Relaxed structures: Im-3m W(100) on C2/c Pd5B2(201)

9 cells of W(100) on 2 of Pd5B2(201), with [001] along [1-1-2]; the film is strained by +2.2% and −3.4% in the plane and +0.7% along its normal. The learned potential PET-MAD placed the film on the substrate, for up to three pairs of terminations. DFT then relaxed up to 6 Å on each side of the interface, with the rest of the substrate held and the rest of the film rigid, and the same atoms of each slab alone.

The interface (B24Pd60W72), relaxed in r2SCAN+rVV10:
156
Lattice="2.4813 8.9328 0 -9.9254 0 0 0 0 38.4" pbc="T T F"
Pd -9.289 1.421 7.421
Pd -4.326 1.421 7.421
Pd -5.368 3.898 8.16
Pd -0.405 3.898 8.16
Pd -7.868 5.337 8.452
Pd -2.905 5.337 8.452
Pd -5.383 6.84 8.482
Pd -0.42 6.84 8.482
B -5.842 8.913 8.518
B -0.879 8.913 8.518
Pd -6.91 1.601 8.675
Pd -1.947 1.601 8.675
B -8.42 3.303 8.662
B -3.458 3.303 8.662
Pd -2.844 8.251 8.986
Pd 2.119 8.251 8.986
B -3.871 6.657 9.927
B 1.092 6.657 9.927
Pd -9.382 1.929 10.063
Pd -4.42 1.929 10.063
Pd -7.117 3.604 10.473
Pd -2.154 3.604 10.473
Pd -5.186 8.575 10.534
Pd -0.224 8.575 10.534
Pd -4.646 4.856 10.581
Pd 0.317 4.856 10.581
B -6.393 1.618 10.78
B -1.43 1.618 10.78
Pd -7.036 6.439 11.065
Pd -2.073 6.439 11.065
Pd -5.381 0.064 11.952
Pd -0.419 0.064 11.952
B -5.967 4.949 12.256
B -1.005 4.949 12.256
Pd -7.784 1.623 12.416
Pd -2.822 1.623 12.416
Pd -5.321 2.917 12.506
Pd -0.358 2.917 12.506
Pd -4.601 6.723 12.505
Pd 0.362 6.723 12.505
B -5.927 8.521 12.653
B -0.964 8.521 12.653
Pd -7.903 4.487 13.005
Pd -2.94 4.487 13.005
Pd -2.018 6.995 13.815
Pd -6.965 7.136 13.904
B -3.729 2.823 14.069
B -8.954 3.011 14.152
Pd 0.516 8.677 14.344
Pd -4.568 0.889 14.387
Pd -5.321 4.883 14.375
Pd -4.642 8.625 14.419
Pd -0.343 4.735 14.527
B 1.023 6.571 14.483
Pd -9.507 1.07 14.609
B -4.013 6.602 14.652
Pd -7.036 2.548 14.844
Pd -1.985 2.452 15.334
Pd -7.773 5.25 15.729
Pd -2.985 5.111 15.91
B -6.091 1.007 16.003
B -1.12 0.601 16.051
Pd -4.622 2.903 16.109
Pd -0.225 6.95 16.227
Pd -2.773 7.92 16.22
B -5.979 4.516 16.548
B -1.117 5.093 16.588
Pd -5.334 6.476 16.587
Pd -7.632 0.17 17.173
Pd 0.124 1.63 17.337
Pd 0.465 4.138 17.314
Pd -7.713 7.878 17.25
Pd -7.069 2.885 17.511
Pd -2.438 0.619 17.837
B -3.616 2.457 17.821
B -1.472 8.057 17.803
Pd -5.168 1.011 18.094
Pd -1.911 3.557 18.169
Pd -4.71 4.36 18.454
Pd -7.478 5.432 18.532
Pd -3.542 7.202 18.635
Pd -0.728 6.189 18.676
B -6.786 8.34 19.222
B -8.434 2.336 19.259
W -7.379 0.42 19.848
W -0.425 1.313 19.878
W 0.435 4.149 20.019
W -5.681 6.504 20.008
W 1.273 7.405 20.013
W -3.5 2.24 20.056
W -6.55 3.263 20.078
W -2.69 5.196 20.118
W -1.592 8.434 20.087
W -7.595 5.321 21.535
W -3.691 7.317 21.55
W -2.286 0.352 21.647
W -5.413 1.347 21.596
W -1.527 3.311 21.571
W -4.602 4.342 21.586
W -0.684 6.284 21.571
W -6.747 8.307 21.63
W -8.433 2.324 21.65
W -7.301 0.347 23.186
W -0.418 1.354 23.21
W -3.467 2.341 23.189
W -6.493 3.341 23.198
W 0.399 4.337 23.181
W -2.629 5.319 23.186
W -5.648 6.313 23.168
W 1.236 7.286 23.185
W -1.785 8.292 23.176
W -7.589 5.318 24.749
W -2.347 0.348 24.781
W -5.382 1.349 24.771
W -8.414 2.344 24.78
W -1.53 3.335 24.762
W -4.56 4.33 24.762
W -0.695 6.306 24.76
W -3.722 7.3 24.755
W -6.753 8.29 24.773
W -7.312 0.355 26.363
W -0.42 1.348 26.363
W -3.452 2.34 26.363
W -6.485 3.333 26.363
W 0.407 4.325 26.363
W -2.625 5.318 26.363
W -5.658 6.31 26.363
W 1.235 7.303 26.363
W -1.798 8.295 26.363
W -2.349 0.355 27.919
W -5.382 1.347 27.919
W -8.415 2.34 27.919
W -1.522 3.333 27.919
W -4.555 4.325 27.919
W -7.588 5.318 27.919
W -0.695 6.31 27.919
W -3.728 7.303 27.919
W -6.761 8.295 27.919
W -7.31 0.355 29.572
W -0.418 1.348 29.572
W -3.45 2.34 29.572
W -6.483 3.333 29.572
W 0.409 4.325 29.572
W -2.623 5.318 29.572
W -5.656 6.311 29.572
W 1.237 7.303 29.572
W -1.796 8.296 29.572
W -2.343 0.354 30.989
W -5.376 1.347 30.989
W -8.409 2.339 30.989
W -1.516 3.332 30.989
W -4.549 4.324 30.989
W -7.582 5.317 30.989
W -0.689 6.309 30.989
W -3.722 7.302 30.989
W -6.755 8.295 30.989

The strained slab of Im-3m W(100) alone (W72), relaxed in r2SCAN+rVV10:
72
Lattice="2.4813 8.9328 0 -9.9254 0 0 0 0 24" pbc="T T F"
W -7.141 0.161 6.561
W -0.585 1.547 6.561
W -3.281 2.104 6.559
W -6.603 3.441 6.59
W 0.572 4.093 6.565
W -2.628 5.317 6.624
W -5.813 6.547 6.567
W 1.346 7.175 6.589
W -1.964 8.533 6.559
W -4.555 4.336 8.004
W -0.695 6.298 8.004
W -2.331 0.317 8.062
W -5.397 1.384 8.064
W -8.391 2.311 8.068
W -1.54 3.37 8.054
W -7.585 5.316 8.064
W -3.709 7.266 8.054
W -6.784 8.323 8.066
W -3.447 2.336 9.646
W 0.413 4.32 9.647
W -5.661 6.314 9.647
W -1.8 8.299 9.646
W -7.301 0.345 9.664
W -0.43 1.356 9.664
W -6.483 3.338 9.677
W -2.626 5.317 9.684
W 1.234 7.294 9.676
W -2.351 0.355 11.237
W -5.379 1.347 11.238
W -8.413 2.337 11.242
W -1.526 3.335 11.231
W -4.554 4.324 11.233
W -7.587 5.317 11.233
W -0.695 6.31 11.233
W -3.723 7.3 11.231
W -6.761 8.296 11.242
W -7.311 0.354 12.837
W -0.419 1.347 12.837
W -3.451 2.34 12.837
W -6.484 3.332 12.837
W 0.408 4.325 12.837
W -2.624 5.317 12.837
W -5.657 6.31 12.837
W 1.235 7.302 12.837
W -1.797 8.295 12.837
W -2.348 0.354 14.393
W -5.381 1.347 14.393
W -8.414 2.34 14.393
W -1.521 3.332 14.393
W -4.554 4.324 14.393
W -7.587 5.317 14.393
W -0.694 6.31 14.393
W -3.727 7.302 14.393
W -6.76 8.295 14.393
W -7.309 0.355 16.045
W -0.417 1.347 16.045
W -3.45 2.34 16.045
W -6.482 3.332 16.045
W 0.41 4.325 16.045
W -2.622 5.317 16.045
W -5.655 6.31 16.045
W 1.238 7.302 16.045
W -1.795 8.295 16.045
W -2.342 0.354 17.462
W -5.375 1.346 17.462
W -8.408 2.339 17.462
W -1.515 3.331 17.462
W -4.548 4.324 17.462
W -7.581 5.316 17.462
W -0.688 6.309 17.462
W -3.721 7.301 17.462
W -6.754 8.294 17.462

The interface (B24Pd60W72), relaxed in r2SCAN+rVV10:
156
Lattice="2.4813 8.9328 0 -9.9254 0 0 0 0 38.4" pbc="T T F"
Pd -7.891 5.455 7.696
Pd -2.929 5.455 7.696
Pd -5.521 7.062 7.673
Pd -0.558 7.062 7.673
Pd -7.245 1.705 7.793
Pd -2.282 1.705 7.793
B -8.598 0.14 7.926
B -3.635 0.14 7.926
Pd -3.061 8.361 8.094
Pd 1.902 8.361 8.094
B -8.569 3.557 8.169
B -3.606 3.557 8.169
Pd -4.677 1.93 8.877
Pd 0.286 1.93 8.877
B -3.983 6.704 9.104
B 0.98 6.704 9.104
Pd -4.866 4.841 9.446
Pd 0.097 4.841 9.446
Pd -7.263 3.622 9.727
Pd -2.301 3.622 9.727
Pd -5.257 8.677 9.78
Pd -0.294 8.677 9.78
B -6.496 1.648 9.903
B -1.533 1.648 9.903
Pd -7.098 6.491 10.192
Pd -2.135 6.491 10.192
Pd -5.376 0.132 11.034
Pd -0.413 0.132 11.034
B -5.99 4.969 11.347
B -1.027 4.969 11.347
Pd -5.249 2.969 11.544
Pd -0.286 2.969 11.544
Pd -7.749 1.673 11.618
Pd -2.786 1.673 11.618
Pd -4.628 6.676 11.551
Pd 0.334 6.676 11.551
B -5.981 8.581 11.862
B -1.018 8.581 11.862
Pd -7.889 4.535 12.196
Pd -2.926 4.535 12.196
Pd -7.018 7.087 13.004
Pd -1.991 7.074 13.03
B -3.844 2.892 13.14
B -8.964 3.029 13.384
Pd -5.326 4.811 13.399
Pd -4.564 8.557 13.448
Pd 0.367 8.622 13.534
Pd -4.596 0.936 13.57
Pd -9.547 1.028 13.615
Pd -0.325 4.854 13.557
B -3.932 6.524 13.653
B 0.966 6.606 13.712
Pd -1.87 2.572 14.095
Pd -7.004 2.672 14.218
B -6.174 0.868 14.956
Pd -2.826 5.213 15.022
Pd -7.88 5.199 15.089
B -1.231 0.949 15.187
Pd -4.296 3.054 15.161
Pd -5.361 6.549 15.291
B -5.948 4.439 15.46
Pd 2.052 7.987 15.55
Pd 0.373 3.12 15.6
Pd -0.384 6.676 15.597
Pd -2.891 8.007 15.646
Pd -8.097 0.514 15.85
B -0.972 4.664 15.891
Pd -3.115 0.723 16.266
Pd -5.955 1.918 16.741
Pd -2.223 3.308 17.215
B -1.305 7.748 17.15
Pd -0.474 1.222 17.257
Pd -4.869 4.439 17.376
B -6.724 8.408 17.448
Pd -7.175 6.317 17.516
Pd -7.595 3.74 17.647
Pd -2.535 6.042 17.662
Pd -4.813 7.411 17.671
B -4.136 2.33 17.831
Pd -0.033 5.105 17.889
Pd 0.567 7.939 18.211
Pd -4.999 0.044 18.35
Pd -7.827 1.116 18.475
B -1.02 2.345 19.04
W -2.958 1.447 19.557
W -5.724 2.617 19.565
W 0.896 3.239 19.688
W -2.072 4.232 19.706
W -5.321 5.438 19.702
W -0.049 0.371 19.833
W -8.116 6.091 19.843
W -1.365 7.069 19.852
W -4.376 8.105 19.993
W -4.881 0.294 21.276
W -7.899 1.269 21.326
W -4.026 3.286 21.332
W -0.196 5.207 21.346
W 0.587 8.19 21.302
W -1.033 2.25 21.392
W -7.077 4.224 21.36
W -3.25 6.203 21.394
W -6.331 7.242 21.442
W -2.965 1.252 22.901
W -5.97 2.257 22.893
W -9.014 3.238 22.938
W -1.31 7.223 22.95
W 0.057 0.279 22.95
W -2.13 4.24 22.961
W -5.179 5.232 22.967
W 1.708 6.221 22.969
W -4.336 8.232 22.977
W -4.887 0.274 24.507
W -7.916 1.266 24.517
W -1.034 2.253 24.528
W -4.062 3.247 24.522
W -7.096 4.237 24.533
W -0.207 5.231 24.527
W -3.237 6.229 24.533
W -6.276 7.222 24.541
W 0.612 8.215 24.518
W 0.072 0.271 26.122
W -2.961 1.264 26.122
W -5.994 2.256 26.122
W 0.899 3.249 26.122
W -2.134 4.242 26.122
W -5.167 5.234 26.122
W 1.726 6.227 26.122
W -1.307 7.219 26.122
W -4.339 8.212 26.122
W -4.891 0.271 27.678
W -7.923 1.264 27.678
W -1.031 2.256 27.678
W -4.064 3.249 27.678
W -7.096 4.242 27.678
W -0.204 5.234 27.678
W -3.236 6.227 27.678
W -6.269 7.219 27.678
W 0.624 8.212 27.678
W 0.074 0.272 29.331
W -2.959 1.264 29.331
W -5.992 2.257 29.331
W 0.901 3.249 29.331
W -2.132 4.242 29.331
W -5.165 5.234 29.331
W 1.728 6.227 29.331
W -1.305 7.219 29.331
W -4.338 8.212 29.331
W -4.885 0.271 30.748
W -7.917 1.263 30.748
W -1.025 2.256 30.748
W -4.058 3.248 30.748
W -7.09 4.241 30.748
W -0.198 5.233 30.748
W -3.23 6.226 30.748
W -6.263 7.218 30.748
W 0.629 8.211 30.748

The interface (B24Pd60W72), relaxed in r2SCAN+rVV10:
156
Lattice="2.4813 8.9328 0 -9.9254 0 0 0 0 38.4" pbc="T T F"
Pd -5.471 3.901 7.603
Pd -0.508 3.901 7.603
Pd -7.952 5.43 7.909
Pd -2.989 5.43 7.909
Pd -7.191 1.619 8.036
Pd -2.228 1.619 8.036
Pd -5.509 6.899 7.996
Pd -0.547 6.899 7.996
B -8.532 0.018 8.194
B -3.57 0.018 8.194
B -8.578 3.489 8.325
B -3.616 3.489 8.325
Pd -3.021 8.304 8.341
Pd 1.942 8.304 8.341
Pd -4.582 1.811 9.257
Pd 0.381 1.811 9.257
B -3.938 6.699 9.41
B 1.025 6.699 9.41
Pd -7.174 3.595 9.906
Pd -2.212 3.595 9.906
Pd -4.7 4.857 9.993
Pd 0.263 4.857 9.993
Pd -5.205 8.615 10.047
Pd -0.242 8.615 10.047
B -6.476 1.606 10.145
B -1.513 1.606 10.145
Pd -7.062 6.458 10.479
Pd -2.1 6.458 10.479
Pd -5.364 0.105 11.357
Pd -0.402 0.105 11.357
B -5.982 4.967 11.7
B -1.019 4.967 11.7
Pd -7.776 1.658 11.86
Pd -2.813 1.658 11.86
Pd -5.306 2.922 11.898
Pd -0.343 2.922 11.898
Pd -4.605 6.715 11.921
Pd 0.358 6.715 11.921
B -5.955 8.559 12.142
B -0.992 8.559 12.142
Pd -7.901 4.496 12.442
Pd -2.939 4.496 12.442
Pd -6.995 7.046 13.303
Pd -2.018 7.043 13.252
B -8.907 2.913 13.546
B -3.995 3.003 13.634
Pd -5.314 4.803 13.803
Pd -0.334 4.817 13.822
Pd -4.567 8.664 13.83
Pd -9.556 0.898 13.869
Pd -4.573 0.997 13.881
Pd 0.362 8.602 13.853
B 1.007 6.571 14.035
B -3.949 6.659 14.051
Pd -6.979 2.571 14.443
Pd -2.048 2.564 14.372
Pd -2.929 5.13 15.195
Pd -7.838 5.153 15.335
B -6.052 0.94 15.432
B -1.116 0.984 15.441
Pd 0.35 2.892 15.62
Pd -5.371 6.708 15.676
Pd -4.574 2.977 15.762
Pd -0.235 6.636 15.787
Pd -2.664 7.959 15.76
B -5.869 4.675 15.92
Pd 2.166 8.005 15.949
B -0.998 4.612 15.969
Pd -2.965 0.65 16.381
Pd -7.97 0.787 16.514
Pd -2.145 3.232 17.27
Pd -6.94 3.495 17.42
Pd -5.495 1.162 17.531
Pd -0.506 1.17 17.591
Pd 0.402 4.516 17.657
Pd -4.64 4.975 17.711
Pd -2.078 5.883 17.661
Pd -4.255 7.658 17.873
B -6.617 8.33 17.894
B -8.675 2.412 17.967
B -2.101 8.207 17.988
Pd -7.356 6.316 18.116
Pd -0.025 7.707 18.32
B -5.1 2.741 19.031
W -7.136 1.847 19.704
W -3.155 3.738 19.706
W -4.038 0.797 19.756
W -0.107 2.775 19.757
W 1.807 8.827 19.812
W -6.184 4.631 19.85
W 0.56 5.656 19.926
W -2.383 6.877 19.928
W -5.557 7.748 19.935
W -2.086 1.787 21.341
W -5.12 2.75 21.409
W -8.159 3.75 21.415
W -1.297 4.76 21.422
W -4.306 5.727 21.383
W -7.369 6.702 21.404
W -0.394 7.748 21.365
W -3.475 8.747 21.397
W -8.945 0.809 21.472
W -4.005 0.781 22.966
W -7.042 1.773 23.003
W -0.178 2.774 22.99
W -3.204 3.76 22.976
W -6.227 4.744 23.001
W 0.642 5.741 23.018
W -2.371 6.75 22.999
W -5.4 7.714 23.01
W 1.506 8.731 22.988
W -8.982 0.781 24.585
W -2.092 1.776 24.567
W -5.115 2.766 24.576
W -8.159 3.758 24.575
W -1.272 4.756 24.577
W -4.296 5.742 24.568
W -7.333 6.734 24.569
W -0.438 7.733 24.559
W -3.465 8.726 24.565
W -4.021 0.782 26.168
W -7.054 1.774 26.168
W -0.161 2.767 26.168
W -3.194 3.76 26.168
W -6.227 4.752 26.168
W 0.666 5.745 26.168
W -2.367 6.737 26.168
W -5.399 7.73 26.168
W 1.493 8.722 26.168
W -8.983 0.782 27.724
W -2.091 1.774 27.724
W -5.123 2.767 27.724
W -8.156 3.76 27.724
W -1.264 4.752 27.724
W -4.296 5.745 27.724
W -7.329 6.737 27.724
W -0.436 7.73 27.724
W -3.469 8.722 27.724
W -4.019 0.782 29.377
W -7.052 1.775 29.377
W -0.159 2.767 29.377
W -3.192 3.76 29.377
W -6.224 4.752 29.377
W 0.668 5.745 29.377
W -2.365 6.737 29.377
W -5.397 7.73 29.377
W 1.495 8.723 29.377
W -8.977 0.781 30.794
W -2.085 1.774 30.794
W -5.117 2.766 30.794
W -8.15 3.759 30.794
W -1.258 4.751 30.794
W -4.29 5.744 30.794
W -7.323 6.737 30.794
W -0.43 7.729 30.794
W -3.463 8.722 30.794
